Crystal record: LuAu2O4 (I41/a)

This crystal was modelled from LuCu2O4 (C2/c; itself a constructed crystal) by replacing Cu by Au.

We optimised the atoms and lattice with plane-wave r2SCAN in VASP, keeping the symmetry. For comparison we relaxed it with the machine-learned potential MACE-MPA-0.

Computing times, on virtual CPUs of a shared Intel Xeon server
Method | k-points | One run
r2SCAN (VASP) | 8×8×8 | not given
r2SCAN (GPAW) | 8×8×8 | 21 min on 8 CPUs
MACE-MPA-0 | n/a | under 1 s on 1 CPU
One run is the wall time to compute the 14-atom cell from scratch, at fixed geometry with those k-points, plus any analysis of its bands, orbitals and charges, which differs between methods.

A machine-learned potential finds that this structure, once disturbed, distorts and gains at least 35 meV per atom. The density of states is a broadened average over interpolated bands, and can be 20% or more from the value at the Fermi level itself.

Property | r2SCAN | MACE-MPA-0
Formation energy (eV/atom) | −1.460 | −1.488
Volume per atom (Å³) | 12.55 | 12.55
Bulk modulus (GPa) | n/a | 153
Density of states within 0.4 eV of E_F (states/eV per atom) | 0.53 | n/a

It has no band gap in r2SCAN, and the states at the Fermi level are mainly Au d and O p.

At 0 K, MACE-MPA-0 finds no imaginary vibration at the zone centre.

The crystal is tetragonal, I41/a (No. 88, origin choice 1), with a = 5.936 Å, c = 9.972 Å. Its sites are O 16f (0.321, 0.336, 0.193); Au 8c (0, 1/4, 0.125); Lu 4b (0, 0, 1/2).